Relaxed structures: In0.25Ga0.75As0.25Sb0.75/In0.0625Ga0.9375As0.375Sb0.625 on GaSb(001)

Each layer is strained to the substrate's lattice, and an alloy is one quasirandom cell.

Bulk In0.0625Ga0.9375As0.375Sb0.625, strained in its (001) plane (6 As, 15 Ga, 1 In and 10 Sb atoms), relaxed in r2SCAN+rVV10:
32
Lattice="8.6394 0 0 0 8.6394 0 0 0 11.6588" pbc="T T T"
Ga 8.625 4.329 0.54
In 8.629 8.636 0.537
Ga 4.328 4.439 0.65
Ga 4.328 8.516 0.651
Sb 2.124 4.354 2.141
Sb 6.511 4.358 2.126
Sb 2.208 8.606 2.222
Sb 6.429 8.602 2.205
Ga 6.467 2.178 3.605
Ga 2.174 2.179 3.674
Ga 6.576 6.462 3.722
Ga 2.052 6.462 3.776
Sb 8.6 2.158 5.15
Sb 4.362 2.171 5.178
Sb 4.352 6.468 5.176
As 8.594 6.479 5.167
Ga 8.534 4.425 6.587
Ga 8.534 8.532 6.594
Ga 4.438 4.325 6.686
Ga 4.434 8.634 6.694
Sb 2.151 4.347 8.022
As 6.503 4.348 8.054
Sb 2.133 8.612 8.06
As 6.516 8.613 8.081
Ga 6.563 2.182 9.373
Ga 2.06 2.181 9.492
Ga 6.481 6.46 9.451
Ga 2.176 6.458 9.575
As 8.608 2.257 10.799
As 8.624 6.385 10.794
Sb 4.332 2.159 10.889
As 4.344 6.476 10.871

A superlattice of the two layers (15 As, 39 Ga, 9 In and 33 Sb atoms), relaxed in r2SCAN:
96
Lattice="8.6394 0 0 0 8.6394 0 0 0 35.7752" pbc="T T T"
Ga 0.073 4.42 0.877
Ga 4.223 4.364 0.916
In 4.428 8.628 0.856
In 8.523 8.553 0.886
As 2.167 4.439 2.305
Sb 6.452 4.326 2.355
Sb 2.179 8.536 2.435
As 6.444 8.635 2.521
In 2.24 2.284 3.848
Ga 6.372 6.532 3.846
Ga 6.397 2.104 3.867
Ga 2.26 6.366 3.882
As 4.342 6.451 5.285
Sb 8.614 6.456 5.275
As 4.411 2.16 5.355
Sb 8.553 2.158 5.382
Ga 4.375 4.328 6.665
Ga 4.348 8.604 6.672
Ga 8.59 4.342 6.821
Ga 8.622 8.593 6.817
Sb 2.191 4.383 8.189
Sb 2.192 8.551 8.22
Sb 6.448 4.326 8.301
Sb 6.458 8.629 8.335
In 2.156 2.153 9.847
Ga 6.463 2.198 9.849
Ga 6.468 6.442 9.832
Ga 2.173 6.461 9.809
Sb 4.324 6.419 11.328
Sb 8.632 6.416 11.353
Sb 4.4 2.237 11.452
Sb 8.543 2.239 11.48
Ga 0.057 4.371 13.039
Ga 4.26 4.373 12.951
In 4.442 8.605 13.026
In 8.486 8.606 13.097
As 2.22 4.415 14.364
Sb 6.414 4.345 14.493
Sb 2.182 8.552 14.593
As 6.42 8.628 14.745
Ga 6.344 2.137 16.035
In 2.303 2.317 15.982
Ga 2.286 6.328 15.963
Ga 6.359 6.507 16.045
Sb 8.568 2.279 17.433
Sb 0.028 6.352 17.371
As 4.3 6.442 17.461
As 4.4 2.179 17.58
Ga 4.345 4.358 18.893
In 0.053 8.62 18.937
Ga 4.308 8.587 18.856
Ga 8.618 4.332 19.021
Sb 2.18 4.334 20.475
Sb 6.459 4.36 20.484
Sb 6.399 8.599 20.469
Sb 2.276 8.627 20.562
Ga 6.446 2.156 21.916
Ga 2.198 2.183 22.021
Ga 6.531 6.485 22.036
Ga 2.096 6.46 22.084
Sb 8.596 2.155 23.445
As 8.596 6.484 23.436
Sb 4.372 2.167 23.522
Sb 4.35 6.475 23.528
Ga 8.534 4.431 24.875
Ga 8.536 8.529 24.885
Ga 4.443 4.325 25.016
Ga 4.434 8.637 25.027
Sb 2.145 4.35 26.338
As 6.514 4.352 26.36
Sb 2.126 8.613 26.36
As 6.526 8.612 26.379
Ga 6.568 2.178 27.665
Ga 6.489 6.468 27.745
Ga 2.057 2.171 27.796
Ga 2.172 6.473 27.884
As 8.601 2.243 29.087
As 8.615 6.403 29.09
Sb 4.341 2.148 29.183
As 4.357 6.491 29.165
Ga 8.625 4.326 30.447
In 8.594 0.003 30.515
Ga 4.33 4.442 30.575
Ga 4.357 8.516 30.636
Sb 2.112 4.358 32.029
Sb 6.523 4.351 32.025
Sb 2.199 8.602 32.152
Sb 6.435 8.613 32.255
Ga 2.162 2.193 33.555
Ga 6.468 2.252 33.604
Ga 2.03 6.446 33.676
Ga 6.607 6.387 33.683
Sb 4.326 6.372 35.04
Sb 0.011 2.255 35.104
Sb 4.297 2.289 35.091
As 8.63 6.386 35.129
